Relaxed surfaces of Te9Li7SnCu3Na4 (C2221)

Miller indices refer to the conventional cell with roughly a = 60.0 Å, b = 6.3 Å, c = 6.3 Å. A slab's termination, or an adsorbate's site, needn't be the most stable one. Unless it was free, the lattice is the bulk crystal's, which may come from another functional.

A (100) slab (6 Cu, 14 Li, 8 Na, 2 Sn and 18 Te atoms), relaxed in r2SCAN with the first 28 atoms held:
48
Lattice="6.3281 0 0 0 6.3299 0 0 0 42.7139" pbc="T T F"
Sn 3.164 0 12.928
Te 1.56 1.593 14.498
Te 4.768 4.737 14.498
Li 0 0 16.091
Li 3.164 3.165 16.061
Li 3.164 0 16.215
Li 0 3.165 16.245
Te 4.746 1.612 17.813
Te 1.582 4.717 17.813
Li 0 0 19.411
Li 3.164 3.165 19.38
Li 3.164 0 19.534
Li 0 3.165 19.564
Te 1.604 1.593 21.128
Te 4.724 4.737 21.128
Sn 0 0 22.697
Te 4.746 1.584 24.355
Te 1.582 4.746 24.355
Cu 3.164 0 25.808
Cu 0 3.165 25.809
Li 0 0 25.924
Li 3.164 3.165 25.863
Te 1.608 1.607 27.428
Te 4.72 4.722 27.428
Na 4.756 1.573 28.216
Na 1.572 4.757 28.216
Na 1.59 1.59 30.606
Na 4.738 4.74 30.606
Na 4.735 1.572 7.537
Na 1.593 4.758 7.537
Te 1.557 1.607 8.169
Te 4.771 4.723 8.169
Li 3.164 0 9.712
Cu 0 0 9.822
Li 0 3.165 9.767
Cu 3.164 3.165 9.821
Te 4.748 1.587 11.274
Te 1.58 4.743 11.274
Te 4.748 1.58 31.383
Te 1.58 4.75 31.383
Li 0 0 32.943
Cu 3.164 0 32.944
Cu 0 3.165 32.944
Li 3.164 3.165 32.942
Te 1.583 1.583 34.545
Te 4.745 4.747 34.545
Na 4.746 1.582 35.158
Na 1.582 4.748 35.158

A (510) slab (12 Cu, 28 Li, 16 Na, 4 Sn and 36 Te atoms), relaxed in r2SCAN with the first 38 atoms held:
96
Lattice="6.3281 0 0 0 34.1697 0 0 0 25.793" pbc="T T F"
Te 4.743 14.075 10.82
Li 0 31.325 10.903
Cu 3.164 4.154 10.989
Li 0 4.257 11.043
Na 1.574 14.773 11.173
Te 1.582 21.775 11.271
Cu 0 11.955 11.494
Li 3.164 11.954 11.493
Te 4.746 29.053 11.467
Te 1.582 2.133 11.72
Na 1.59 9.143 11.802
Li 0 19.706 11.973
Cu 3.164 19.754 11.998
Li 0 26.781 12.099
Te 4.749 9.832 12.173
Li 3.164 26.89 12.156
Na 4.736 16.884 12.295
Te 1.556 17.598 12.629
Te 4.768 24.631 12.773
Te 1.604 31.982 13.02
Te 4.72 4.846 13.164
Na 1.572 5.56 13.498
Te 1.585 12.612 13.62
Li 0 29.723 13.637
Li 3.164 29.832 13.694
Cu 0 2.69 13.795
Li 3.164 2.737 13.82
Na 4.754 13.3 13.991
Te 4.746 20.311 14.073
Li 0 10.49 14.3
Cu 3.164 10.489 14.299
Te 1.582 27.56 14.326
Te 4.746 0.669 14.522
Na 4.738 7.671 14.62
Li 3.164 18.186 14.75
Cu 0 18.289 14.804
Li 3.164 25.289 14.89
Te 1.579 8.369 14.973
Te 1.239 0.754 7.131
Te 4.823 7.721 7.563
Na 1.548 8.433 7.84
Te 1.702 15.499 8.003
Li 6.286 32.636 7.976
Li 3.205 5.684 8.141
Na 4.761 16.206 8.32
Li 2.834 33.106 8.276
Te 4.755 23.237 8.443
Te 1.652 30.604 8.627
Cu 5.958 5.745 8.719
Li 0.174 13.457 8.73
Te 4.673 3.552 8.931
Na 4.712 10.4 9.057
Cu 2.846 13.492 9.116
Li 3.225 21.15 9.115
Te 1.548 11.25 9.339
Li 3.101 28.446 9.372
Sn 0.051 1.395 9.476
Li 0.182 28.574 9.472
Na 1.557 18.147 9.554
Te 4.725 19.05 9.85
Cu 5.893 21.391 9.794
Te 1.63 26.202 9.888
Te 4.728 33.43 10.144
Te 1.616 6.314 10.314
Sn 3.218 23.993 10.568
Na 4.649 7.091 10.788
Li 3.156 31.223 10.794
Na 1.485 15.352 15.005
Li 6.32 25.39 14.999
Sn 0.054 32.62 15.225
Te 4.78 16.13 15.479
Te 1.564 23.184 15.649
Te 1.561 3.393 15.943
Te 4.794 30.411 15.905
Cu 2.729 1.053 15.999
Na 4.721 4.297 16.239
Sn 3.215 21.049 16.317
Li 3.346 28.039 16.321
Li 6.265 28.168 16.421
Te 4.712 11.194 16.454
Li 0.061 1.294 16.678
Cu 6.01 8.952 16.677
Na 1.548 12.044 16.736
Te 1.509 18.892 16.862
Li 3.338 8.987 17.063
Cu 2.794 16.698 17.074
Te 4.816 26.009 17.166
Te 1.591 33.376 17.35
Na 1.597 6.238 17.473
Li 5.998 23.507 17.517
Li 0.041 16.76 17.652
Te 4.866 6.944 17.79
Li 3.122 23.978 17.817
Na 4.713 14.01 17.953
Te 1.659 14.722 18.23
Te 4.403 21.69 18.662

A (100) slab (6 Cu, 14 Li, 8 Na, 2 Sn and 18 Te atoms), relaxed in r2SCAN with the first 31 atoms held:
48
Lattice="6.3281 0 0 0 6.3299 0 0 0 43.4471" pbc="T T F"
Te 4.746 1.612 12.295
Te 1.582 4.717 12.295
Li 0 0 13.893
Li 3.164 3.165 13.862
Li 3.164 0 14.016
Li 0 3.165 14.046
Te 1.604 1.593 15.61
Te 4.724 4.737 15.61
Sn 0 0 17.179
Te 4.746 1.584 18.837
Te 1.582 4.746 18.837
Cu 3.164 0 20.29
Cu 0 3.165 20.291
Li 3.164 3.165 20.345
Li 0 0 20.406
Te 1.608 1.607 21.91
Te 4.72 4.722 21.91
Na 4.756 1.573 22.697
Na 1.572 4.757 22.697
Na 1.59 1.59 25.088
Na 4.738 4.74 25.088
Te 4.749 1.58 25.87
Te 1.579 4.75 25.87
Li 0 0 27.438
Cu 3.164 0 27.437
Cu 0 3.165 27.437
Li 3.164 3.165 27.436
Te 1.585 1.585 29.004
Te 4.743 4.745 29.004
Na 4.754 1.575 29.786
Na 1.574 4.755 29.786
Sn 3.164 0 7.297
Te 1.581 1.564 8.969
Te 4.747 4.766 8.969
Li 0 0 10.631
Li 3.164 3.165 10.59
Li 3.164 0 10.668
Li 0 3.165 10.671
Na 1.583 1.584 32.252
Na 4.745 4.746 32.252
Te 4.746 1.582 32.927
Te 1.582 4.748 32.927
Li 0 0 34.578
Cu 3.164 0 34.58
Cu 0 3.165 34.58
Li 3.164 3.165 34.578
Te 1.582 1.583 35.953
Te 4.746 4.747 35.953

A (710) slab (18 Cu, 42 Li, 24 Na, 6 Sn and 54 Te atoms), relaxed in r2SCAN:
144
Lattice="6.3281 0 0 0 37.523 0 0 0 30.2112" pbc="T T F"
Te 4.968 3.304 7.417
Te 1.245 15.071 7.631
Li 3.453 1.149 7.706
Na 1.607 35.977 8.035
Li 0.006 12.645 8.1
Te 4.819 36.456 8.309
Cu 6.005 1.241 8.535
Te 1.75 10.548 8.463
Li 2.857 13.111 8.511
Te 4.854 31.412 8.569
Li 3.212 8.301 8.947
Na 1.471 26.559 8.866
Li 3.371 29.266 8.894
Li 0.296 8.408 9.043
Na 1.589 31.944 9.04
Te 4.653 26.947 9.074
Te 1.759 5.997 9.153
Te 4.787 21.862 9.295
Cu 5.922 29.202 9.328
Li 3.167 19.765 9.463
Sn 3.342 3.727 9.568
Na 1.503 22.474 9.818
Te 1.783 1.38 9.915
Sn 0.031 15.358 10.034
Te 4.562 17.5 9.98
Cu 5.867 19.693 10.111
Na 4.795 33.917 10.331
Te 4.78 13.1 10.356
Cu 3.314 36.774 10.566
Li 0.028 36.86 10.584
Li 3.258 10.832 10.719
Li 0.134 10.978 10.768
Te 1.597 34.64 10.828
Te 1.579 29.43 10.978
Te 4.872 8.615 11.076
Na 4.698 24.385 11.065
Li 0.132 6.232 11.394
Cu 3.227 27.284 11.362
Li 6.165 27.287 11.372
Li 3.286 6.376 11.535
Te 1.526 25.119 11.635
Na 4.67 30.304 11.638
Te 1.559 19.968 11.738
Te 4.846 4.069 11.863
Cu 3.048 17.723 12.142
Li 6.207 17.827 12.166
Te 1.47 15.619 12.439
Na 4.58 20.772 12.363
Te 4.779 37.145 12.706
Na 1.559 32.122 12.91
Te 1.654 11.23 13.042
Li 3.185 34.931 13.011
Cu 6.309 35.02 13.073
Li 0.089 8.898 13.359
Li 3.234 9.021 13.438
Te 4.772 32.792 13.479
Te 4.695 27.681 13.588
Na 1.504 22.609 13.658
Te 1.673 6.668 13.787
Li 3.122 25.459 13.823
Cu 6.266 25.453 13.841
Na 1.531 28.272 13.988
Li 3.257 4.34 14.09
Li 0.067 4.496 14.192
Te 4.687 23.274 14.187
Te 4.682 18.173 14.363
Li 3.171 15.966 14.503
Te 1.641 2.176 14.564
Cu 6.241 15.904 14.582
Na 1.523 18.781 14.746
Te 4.709 13.789 15.011
Sn 3.199 37.468 14.976
Sn 0.035 11.566 15.235
Te 1.545 35.246 15.2
Na 4.687 30.253 15.465
Te 4.805 9.335 15.647
Cu 3.077 33.131 15.629
Li 0.007 33.068 15.708
Te 1.518 30.861 15.849
Li 3.231 7.015 16.019
Te 1.523 25.761 16.024
Li 0.093 7.171 16.122
Na 4.695 20.762 16.223
Te 4.837 4.844 16.424
Cu 3.102 23.581 16.37
Li 6.286 23.576 16.388
Te 1.531 21.354 16.623
Na 4.668 26.426 16.554
Te 1.608 16.242 16.733
Li 0.07 2.49 16.773
Li 3.253 2.614 16.852
Cu 3.145 14.014 17.138
Te 4.819 0.281 17.169
Li 0.021 14.103 17.2
Na 4.723 16.913 17.301
Te 1.615 11.889 17.505
Na 1.416 28.262 17.848
Te 4.634 33.416 17.773
Li 3.043 31.207 18.045
Cu 6.212 31.311 18.07
Te 1.682 7.442 18.348
Te 4.723 29.067 18.473
Na 1.506 18.73 18.573
Te 4.69 23.915 18.577
Li 0.122 5.136 18.676
Li 3.296 5.279 18.818
Cu 0.063 21.75 18.849
Li 3.001 21.747 18.839
Te 1.708 2.897 19.135
Na 1.534 24.649 19.146
Te 4.743 19.605 19.234
Li 3.298 0.533 19.444
Te 4.761 14.395 19.384
Li 0.094 0.68 19.493
Li 3.192 12.174 19.627
Cu 0.15 12.261 19.645
Na 1.631 15.117 19.88
Te 1.616 35.934 19.855
Cu 2.703 29.341 20.1
Te 1.398 31.535 20.231
Sn 3.196 33.676 20.177
Te 4.947 10.132 20.297
Na 4.667 26.56 20.393
Sn 0.178 7.784 20.644
Li 0.003 29.269 20.748
Cu 2.758 19.833 20.883
Te 1.623 27.172 20.916
Te 4.923 5.515 21.058
Te 1.489 22.087 21.137
Li 3.461 3.104 21.168
Na 4.753 17.09 21.171
Li 0.047 3.21 21.264
Li 0.207 19.768 21.317
Na 4.635 22.475 21.345
Te 1.69 17.622 21.642
Te 4.914 0.964 21.748
Cu 2.841 10.271 21.677
Li 6.021 35.923 21.7
Te 1.655 12.578 21.902
Li 3.17 36.39 22.111
Na 4.771 13.057 22.176
Li 0.289 10.363 22.505
Te 4.409 33.963 22.58
Te 1.804 8.208 22.794

A (111) slab (18 Cu, 42 Li, 24 Na, 6 Sn and 54 Te atoms), relaxed in r2SCAN with the first 53 atoms held:
144
Lattice="8.9505 0 0 2.2383 30.367 0 0 0 27.9669" pbc="T T F"
Te 8.957 26.4 11.536
Li 2.236 27.991 11.631
Li 6.711 27.961 11.629
Li 4.473 0.904 11.873
Li 8.948 0.934 11.875
Te 2.258 2.646 12.01
Te 6.688 2.647 11.993
Sn 8.948 4.212 12.118
Li 4.473 7.369 12.351
Li 8.948 7.43 12.355
Te 2.271 8.93 12.467
Te 6.675 8.93 12.466
Na 2.246 12.099 12.7
Na 6.7 12.099 12.7
Li 4.473 14.44 12.873
Li 8.948 14.443 12.873
Te 2.239 16.004 12.989
Te 6.706 16.004 12.989
Na 2.249 19.168 13.223
Na 6.696 19.168 13.222
Li 4.473 21.454 13.391
Li 8.948 21.515 13.396
Te 2.234 23.018 13.508
Te 6.712 23.018 13.506
Sn 4.473 24.671 13.629
Li 4.473 27.949 13.871
Li 8.948 27.979 13.874
Te 2.214 29.541 14.01
Te 6.732 29.544 13.968
Li 2.234 0.892 14.116
Li 6.71 0.922 14.118
Te 4.473 5.7 14.47
Te 8.946 5.7 14.473
Cu 2.234 7.149 14.578
Cu 6.71 7.15 14.578
Na 8.947 9.551 14.742
Na 4.472 9.549 14.77
Te 4.472 12.714 14.993
Te 8.947 12.714 14.985
Cu 2.234 14.277 15.105
Cu 6.71 14.277 15.105
Na 4.472 16.618 15.289
Na 8.947 16.62 15.267
Te 4.473 19.786 15.548
Te 8.947 19.791 15.476
Cu 2.234 21.403 15.631
Cu 6.71 21.404 15.632
Te 4.481 26.07 15.999
Te 8.939 26.074 15.954
Li 2.234 27.631 16.092
Li 6.71 27.661 16.094
Li 4.471 0.605 16.338
Li 8.947 0.574 16.336
Te 2.313 2.922 7.182
Te 6.635 2.926 7.173
Li 4.476 1.299 7.363
Sn 4.473 4.689 7.405
Li 8.95 8.065 7.43
Li 4.474 7.68 7.871
Li 8.948 3.939 8.131
Te 2.258 9.188 8.137
Te 6.69 9.187 8.137
Na 2.234 12.197 8.528
Na 6.712 12.196 8.529
Li 8.948 15.145 8.591
Li 4.473 15.164 8.581
Te 2.228 16.526 8.649
Te 6.718 16.527 8.65
Sn 8.955 25.081 8.826
Na 2.185 19.734 8.863
Na 6.761 19.735 8.863
Te 2.108 23.146 9.073
Te 6.844 23.15 9.073
Li 4.462 28.52 9.316
Li 2.148 1.299 9.493
Li 6.807 1.285 9.471
Li 8.978 28.389 9.531
Te 2.238 29.89 9.494
Te 6.723 29.939 9.498
Li 4.475 24.226 9.78
Te 8.951 6.079 9.991
Te 4.475 5.888 10.092
Cu 2.366 7.439 10.123
Cu 6.583 7.438 10.122
Na 4.473 9.845 10.284
Na 8.949 9.795 10.263
Te 4.473 13.105 10.444
Te 8.948 13.09 10.453
Cu 2.234 14.754 10.591
Cu 6.712 14.754 10.591
Na 4.473 17.124 10.83
Na 8.948 17.096 10.858
Te 4.473 20.235 10.963
Te 8.949 20.218 11.098
Cu 6.687 21.723 11.25
Cu 2.259 21.723 11.251
Li 8.946 23.488 11.295
Te 4.464 26.45 11.39
Te 2.222 2.373 16.592
Te 6.724 2.395 16.585
Sn 4.469 3.964 16.667
Li 4.47 7.126 16.79
Te 2.196 8.637 16.867
Te 6.745 8.637 16.868
Li 8.945 6.784 17.064
Na 2.203 11.705 17.086
Na 6.741 11.705 17.087
Li 8.948 14.061 17.349
Li 4.472 14.054 17.354
Te 2.236 15.691 17.425
Te 6.709 15.69 17.426
Na 2.221 18.755 17.596
Na 6.722 18.754 17.597
Li 8.944 21.018 17.895
Li 4.473 21.115 17.933
Te 2.213 22.631 17.939
Te 6.728 22.637 17.942
Sn 8.949 24.362 18.127
Li 8.949 27.754 18.307
Li 4.453 28.112 18.279
Cu 2.205 6.712 18.634
Cu 6.732 6.711 18.634
Te 6.743 29.373 18.568
Te 2.192 29.466 18.571
Li 2.29 0.628 18.711
Li 6.651 0.626 18.68
Te 4.468 5.512 19.046
Na 4.47 9.393 19.048
Cu 2.237 13.687 19.074
Cu 6.708 13.687 19.075
Te 4.431 25.658 19.214
Na 8.946 9.27 19.295
Te 4.472 12.522 19.608
Te 8.948 12.535 19.614
Cu 2.19 20.664 19.609
Cu 6.75 20.666 19.608
Te 8.944 6.162 19.723
Na 8.948 16.209 19.709
Na 4.472 16.342 19.661
Te 8.945 19.347 20.044
Li 6.577 27.005 19.972
Li 2.333 27.068 19.987
Te 4.47 19.486 20.071
Te 8.946 25.784 20.457
